Relaxed surfaces of Sr2N8Ti2Ta2KNa (P4mm)

Miller indices refer to the conventional cell with roughly a = 3.9 Å, c = 16.0 Å. A slab's termination, or an adsorbate's site, needn't be the most stable one. Unless it was free, the lattice is the bulk crystal's, which may come from another functional.

A (001) slab (1 K, 8 N, 1 Na, 2 Sr, 2 Ta and 2 Ti atoms), relaxed in r2SCAN with the first 6 atoms held:
16
Lattice="3.9099 0 0 0 3.9099 0 0 0 29.4514" pbc="T T F"
Ti 1.955 1.955 11.584
N 1.955 1.955 13.402
Sr 0 0 13.499
Sr 1.955 1.955 15.997
N 0 0 16.096
Ti 0 0 17.913
Na 1.955 1.955 7.946
N 0 0 8.364
Ta 0 0 10.152
N 1.955 0 10.949
N 0 1.955 10.949
N 1.955 0 18.548
N 0 1.955 18.548
Ta 1.955 1.955 19.341
N 1.955 1.955 21.127
K 0 0 21.794

A (100) slab (3 K, 24 N, 3 Na, 6 Sr, 6 Ta and 6 Ti atoms), relaxed in r2SCAN with the first 16 atoms held:
48
Lattice="3.9099 0 0 0 15.9791 0 0 0 25.3349" pbc="T T F"
Sr 1.955 1.229 11.69
N 0 3.783 11.69
Ta 1.955 4.575 11.69
N 1.955 6.36 11.69
Na 1.955 8.992 11.69
N 0 12.164 11.69
Ti 1.955 12.796 11.69
N 1.955 14.614 11.69
N 0 1.329 13.645
Ti 0 3.146 13.645
N 1.955 3.783 13.645
K 0 6.904 13.645
N 0 9.578 13.645
Ta 0 11.366 13.645
N 1.955 12.164 13.645
Sr 0 14.711 13.645
N 0 3.798 7.675
Ta 1.955 4.6 7.801
N 0 12.357 7.843
Sr 1.955 1.169 7.929
N 1.955 6.358 7.922
Ti 1.955 12.969 7.882
N 1.955 14.735 8.112
Na 1.955 8.826 8.245
N 0 9.591 9.565
Ta 0 11.409 9.646
N 0 1.387 9.667
Ti 0 3.204 9.679
N 1.955 3.864 9.679
N 1.955 12.196 9.748
K 0 6.864 9.765
Sr 0 14.702 9.761
Sr 1.955 1.24 15.576
N 0 3.72 15.605
Na 1.955 8.963 15.633
N 0 12.149 15.623
Ti 1.955 12.753 15.627
Ta 1.955 4.516 15.7
N 1.955 14.57 15.669
N 1.955 6.32 15.781
N 0 1.199 17.24
N 0 9.554 17.163
Ta 0 11.301 17.432
Sr 0 14.762 17.394
Ti 0 2.964 17.47
N 1.955 3.607 17.539
K 0 6.916 17.598
N 1.955 12.08 17.623

A (112) slab (4 K, 32 N, 4 Na, 8 Sr, 8 Ta and 8 Ti atoms), relaxed in r2SCAN with the first 28 atoms held:
64
Lattice="5.5295 0 0 0 16.9088 0 0 0 25.6192" pbc="T T F"
N 2.765 4.202 10.977
N 0 12.906 11.063
Sr 2.765 12.998 11.095
K 0 4.716 11.154
N 1.382 1.314 11.44
N 4.147 1.314 11.44
N 1.382 10.139 11.568
N 4.147 10.139 11.568
Na 2.765 6.689 11.837
Sr 0 15.358 11.911
N 2.765 15.452 11.944
N 0 7.243 12.029
Ti 2.765 0.261 12.538
Ta 0 8.933 12.614
Ta 0 1.611 13.005
Ti 2.765 10.285 13.081
N 0 3.298 13.589
N 2.765 12.002 13.676
Sr 0 12.094 13.707
K 2.765 3.812 13.767
N 1.382 0.41 14.053
N 4.147 0.41 14.053
N 1.382 9.235 14.181
N 4.147 9.235 14.181
Na 0 5.785 14.45
Sr 2.765 14.454 14.524
N 2.765 6.339 14.642
N 0 14.548 14.557
Ta 0 3.172 7.867
Ti 2.765 12.005 8.05
N 0 4.918 8.291
K 2.765 5.582 8.502
N 2.765 13.785 8.453
Sr 0 13.814 8.64
N 1.354 2.285 8.867
N 4.175 2.285 8.867
N 1.429 11.188 9.009
N 4.101 11.188 9.009
Sr 2.765 16.238 9.269
Na 0 7.484 9.536
N 2.765 8.118 9.52
N 0 16.268 9.454
Ti 0 1.112 9.946
Ta 2.765 9.845 10.042
Ta 2.765 2.525 10.365
Ti 0 11.202 10.43
Ta 2.765 8.025 15.242
Ti 0 16.25 15.18
Ta 2.765 0.672 15.607
Ti 0 9.441 15.672
N 0 11.191 16.164
N 2.765 2.354 16.254
Sr 2.765 11.212 16.354
K 0 2.865 16.521
Na 2.765 4.945 16.622
N 1.425 16.245 16.617
N 4.104 16.245 16.617
N 1.356 8.267 16.74
N 4.173 8.267 16.74
N 0 5.601 17
Sr 0 13.644 16.977
N 2.765 13.654 17.173
Ta 0 7.283 17.635
Ti 2.765 15.43 17.578

A (113) slab (5 K, 40 N, 5 Na, 10 Sr, 10 Ta and 10 Ti atoms), relaxed in r2SCAN with the first 32 atoms held:
80
Lattice="5.5295 0 0 2.7647 18.0035 0 0 0 28.2911" pbc="T T F"
Ta 2.765 6.267 12.029
N 2.765 0.55 12.176
N 4.147 15.629 12.216
N 6.912 15.629 12.216
Sr 2.765 12.726 12.267
N 5.53 12.814 12.312
K 5.53 1.033 12.427
Ti 5.53 7.536 12.688
Ti 5.53 14.427 13.149
Na 2.765 2.886 13.389
N 5.53 9.149 13.525
N 1.382 6.338 13.623
N 4.147 6.338 13.623
Sr 2.765 9.235 13.57
N 5.53 3.406 13.659
Ta 2.765 15.695 13.808
Ta 5.53 4.993 14.483
N 2.765 17.28 14.63
Sr 5.53 11.452 14.72
N 4.147 14.355 14.67
N 6.912 14.355 14.67
N 2.765 11.54 14.766
K 5.53 17.763 14.881
Ti 2.765 6.263 15.142
Ti 2.765 13.153 15.603
Na 5.53 1.612 15.843
N 2.765 7.876 15.979
Sr 5.53 7.962 16.024
N 2.765 2.133 16.113
N 1.382 5.065 16.077
N 4.147 5.065 16.077
Ta 5.53 14.422 16.262
Ti 5.53 10.013 7.975
N 5.53 11.711 8.622
N 5.53 5.986 8.83
N 4.188 9.073 8.812
N 6.871 9.073 8.812
Sr 2.765 11.688 8.821
Na 2.765 5.65 8.866
Ta 2.765 17.958 8.925
N 5.53 1.629 9.565
Ta 5.53 7.595 9.626
Sr 5.53 14.001 9.776
N 4.123 16.954 9.807
N 6.936 16.954 9.807
K 2.765 2.169 9.968
N 2.765 13.985 9.97
Ti 2.765 8.86 10.221
Na 5.53 4.22 10.634
Ti 2.765 15.647 10.709
N 2.765 4.704 11.13
N 2.765 10.443 11.117
N 1.395 7.608 11.168
N 4.134 7.608 11.168
Sr 5.53 10.518 11.168
Ta 5.53 16.978 11.332
Ta 2.765 3.717 16.948
Sr 2.765 10.16 17.116
N 5.53 10.246 17.14
N 4.157 13.083 17.131
N 6.902 13.083 17.131
N 5.53 15.994 17.138
K 2.765 16.474 17.521
Ti 5.53 5.054 17.579
Na 2.765 0.528 17.858
Ti 5.53 11.817 18.053
N 5.53 6.71 18.315
N 5.53 1.089 18.35
N 1.36 3.749 18.474
N 4.169 3.749 18.474
Sr 2.765 6.667 18.524
Ta 2.765 13.024 18.694
Ta 5.53 2.656 19.226
Sr 5.53 9.001 19.461
N 4.11 11.542 19.464
N 6.949 11.542 19.464
N 2.765 14.535 19.644
N 2.765 8.923 19.685
K 5.53 15.076 19.864
Ti 2.765 10.618 20.319

A (111) slab (4 K, 32 N, 4 Na, 8 Sr, 8 Ta and 8 Ti atoms), relaxed in r2SCAN with the first 24 atoms held:
64
Lattice="5.5295 0 0 2.7647 16.2165 0 0 0 26.4571" pbc="T T F"
Na 2.765 7.918 11.326
N 5.53 8.495 11.426
Ta 5.53 10.257 11.73
N 1.382 2.549 11.8
N 4.147 2.549 11.8
Ti 2.765 11.666 11.974
N 2.765 13.457 12.284
Sr 5.53 13.553 12.301
Sr 2.765 16.014 12.726
N 5.53 16.112 12.743
Ti 2.765 1.686 13.053
N 4.147 10.808 13.229
N 6.912 10.808 13.229
Ta 5.53 3.094 13.297
N 5.53 4.853 13.601
K 2.765 5.389 13.694
Na 5.53 7.446 14.05
N 2.765 8.024 14.15
N 1.382 2.077 14.524
N 4.147 2.077 14.524
Ta 2.765 9.786 14.455
Ti 5.53 11.195 14.698
N 5.53 12.986 15.008
Sr 2.765 13.081 15.025
Ta 5.513 3.831 7.974
N 5.504 5.617 8.125
N 3.873 11.917 8.076
K 2.729 6.257 8.162
Na 5.347 8.127 8.949
N 3.034 8.834 8.899
N 1.341 3.134 9.111
N 4.161 3.118 9.108
Ta 2.863 10.624 9.138
Ti 5.291 12.232 9.267
Sr 2.708 14.086 9.546
N 5.411 13.975 9.72
Sr 2.725 0.288 10.01
N 5.509 0.336 10.138
Ti 5.514 2.135 10.356
N 6.861 11.279 10.351
Ta 2.755 3.597 10.544
N 4.13 11.223 10.578
N 2.757 5.36 10.857
K 5.523 5.787 10.995
Sr 5.521 15.549 15.413
N 2.763 15.615 15.438
Ti 5.519 1.189 15.797
N 6.892 10.307 15.861
Ta 2.755 2.573 16.012
N 4.091 10.295 16.094
N 2.761 4.329 16.383
Na 2.587 6.839 16.415
K 5.51 4.823 16.705
N 5.794 7.511 16.666
Ta 5.62 9.278 17.027
N 1.398 1.439 17.219
N 4.086 1.389 17.213
Ti 2.518 10.839 17.433
N 2.631 12.635 17.576
Sr 5.466 12.67 17.838
Sr 2.712 15.174 18.005
N 5.471 15.195 18.203
Ti 2.73 0.785 18.308
N 6.623 10.162 18.456

A (201) slab (6 K, 48 N, 6 Na, 12 Sr, 12 Ta and 12 Ti atoms), relaxed in r2SCAN with the first 38 atoms held:
96
Lattice="3.9099 0 0 0 32.1966 0 0 0 28.1257" pbc="T T F"
Ti 1.955 11.989 11.738
N 1.955 13.793 11.958
Sr 0 29.988 11.97
N 0 0.369 12.286
Sr 1.955 16.369 12.274
Ti 0 2.173 12.506
N 1.955 2.805 12.584
N 0 18.903 12.584
Ta 1.955 19.69 12.68
N 1.955 21.462 12.897
K 0 5.903 12.963
Na 1.955 24.074 13.216
N 0 8.558 13.287
Ta 0 10.333 13.505
N 1.955 11.125 13.602
N 0 27.223 13.602
Ti 1.955 27.85 13.678
Sr 0 13.652 13.911
N 1.955 29.654 13.899
Sr 1.955 0.033 14.214
N 0 16.23 14.226
Ti 0 18.034 14.447
N 0 2.568 14.524
N 1.955 18.666 14.524
Ta 1.955 3.354 14.62
N 1.955 5.126 14.837
K 0 21.764 14.903
Na 1.955 7.738 15.157
N 0 24.419 15.228
Ta 0 26.193 15.445
N 0 10.887 15.542
N 1.955 26.985 15.542
Ti 1.955 11.515 15.619
N 1.955 13.319 15.839
Sr 0 29.513 15.851
Sr 1.955 15.894 16.155
N 0 32.091 16.167
Ti 0 1.698 16.387
N 0 11.929 7.902
Ti 1.955 12.531 7.986
N 1.955 14.277 8.401
Sr 1.955 16.698 8.524
N 0 19.4 8.605
Ta 1.955 20.175 8.823
K 0 6.474 9.121
N 1.955 21.908 9.155
N 0 8.999 9.642
Ta 0 10.798 9.625
N 1.955 11.597 9.789
Na 1.955 24.312 9.785
N 0 27.865 9.798
Ti 1.955 28.456 9.914
Sr 0 14.068 10.025
N 0 16.755 10.274
N 1.955 30.195 10.339
Sr 1.955 0.364 10.474
N 0 2.936 10.466
Ti 0 18.558 10.506
N 1.955 19.22 10.601
Ta 1.955 3.663 10.754
N 1.955 5.446 10.792
K 0 22.183 11.046
Na 1.955 8.437 11.161
N 0 24.92 11.192
Ta 0 26.714 11.488
N 0 11.369 11.716
N 1.955 27.485 11.668
N 1.955 2.358 16.431
N 0 18.361 16.472
Ta 1.955 19.143 16.649
K 0 5.282 16.849
N 1.955 20.92 16.948
Na 1.955 23.594 17.122
N 0 8.145 17.186
Ta 0 9.937 17.313
N 0 26.733 17.499
N 1.955 10.655 17.614
Ti 1.955 27.343 17.593
Sr 0 13.304 17.652
N 0 15.664 17.794
N 1.955 29.139 17.85
Sr 1.955 31.816 18.106
Ti 0 17.403 18.226
N 0 2.081 18.355
N 1.955 18.016 18.374
Na 1.955 7.045 18.49
Ta 1.955 2.883 18.567
N 1.955 4.679 18.659
N 0 23.973 18.715
K 0 21.317 18.827
Ta 0 25.677 19.193
N 1.955 26.421 19.474
Sr 0 29.171 19.592
N 0 31.579 19.725
Ti 0 1.123 20.157
N 1.955 1.71 20.247

A (201) slab (6 K, 48 N, 6 Na, 12 Sr, 12 Ta and 12 Ti atoms), relaxed in r2SCAN with the first 36 atoms held:
96
Lattice="3.9099 0 0 0 32.1966 0 0 0 27.203" pbc="T T F"
Ta 0 26.668 11.564
N 0 11.362 11.661
Ti 1.955 11.989 11.738
N 1.955 27.46 11.661
N 1.955 13.793 11.958
Sr 0 29.988 11.97
N 0 0.369 12.286
Sr 1.955 16.369 12.274
Ti 0 2.173 12.506
N 1.955 2.805 12.584
N 0 18.903 12.584
Ta 1.955 19.69 12.68
N 1.955 21.462 12.897
K 0 5.903 12.963
Na 1.955 24.074 13.216
N 0 8.558 13.287
Ta 0 10.333 13.505
N 1.955 11.125 13.602
N 0 27.223 13.602
Ti 1.955 27.85 13.678
Sr 0 13.652 13.911
N 1.955 29.654 13.899
Sr 1.955 0.033 14.214
N 0 16.23 14.226
Ti 0 18.034 14.447
N 0 2.568 14.524
N 1.955 18.666 14.524
Ta 1.955 3.354 14.62
N 1.955 5.126 14.837
K 0 21.764 14.903
Na 1.955 7.738 15.157
N 0 24.419 15.228
Ta 0 26.193 15.445
N 0 10.887 15.542
N 1.955 26.985 15.542
Ti 1.955 11.515 15.619
N 0 11.96 7.88
Ti 1.955 12.549 7.974
N 1.955 14.299 8.4
Sr 0 30.499 8.371
Sr 1.955 16.694 8.52
N 0 19.424 8.598
N 0 0.652 8.73
Ti 0 2.44 8.69
N 1.955 3.063 8.693
Ta 1.955 20.188 8.827
K 0 6.444 8.922
N 1.955 21.926 9.157
N 0 9.004 9.56
Ta 0 10.801 9.592
N 0 27.726 9.671
N 1.955 11.615 9.768
Na 1.955 24.225 9.844
Ti 1.955 28.204 9.887
N 1.955 30.046 9.893
Sr 0 14.054 10.02
N 0 16.769 10.276
Sr 1.955 0.54 10.379
Ti 0 18.564 10.508
N 0 2.97 10.625
Ta 1.955 3.783 10.619
N 1.955 19.237 10.598
N 1.955 5.578 10.726
Na 1.955 8.287 10.992
K 0 22.128 11.071
N 0 24.885 11.303
N 1.955 13.292 15.897
Sr 0 29.459 15.903
Sr 1.955 15.957 16.123
N 0 32.146 16.267
Ti 0 1.749 16.465
N 1.955 2.427 16.531
N 0 18.367 16.462
Ta 1.955 19.157 16.654
K 0 5.361 16.753
N 1.955 20.93 16.946
N 0 8.139 17.172
Na 1.955 23.736 17.166
Ta 0 9.939 17.305
N 0 26.839 17.421
N 1.955 29.335 17.534
N 1.955 10.626 17.624
Ti 1.955 27.518 17.639
Sr 0 13.333 17.657
N 0 15.685 17.775
Sr 1.955 31.672 17.994
Ti 0 17.415 18.226
Na 1.955 7.145 18.378
N 1.955 18.021 18.368
N 0 2.161 18.514
Ta 1.955 2.956 18.471
N 1.955 4.726 18.543
N 0 24.079 18.682
K 0 21.444 18.813
Ta 0 25.8 19.143
N 1.955 26.475 19.352
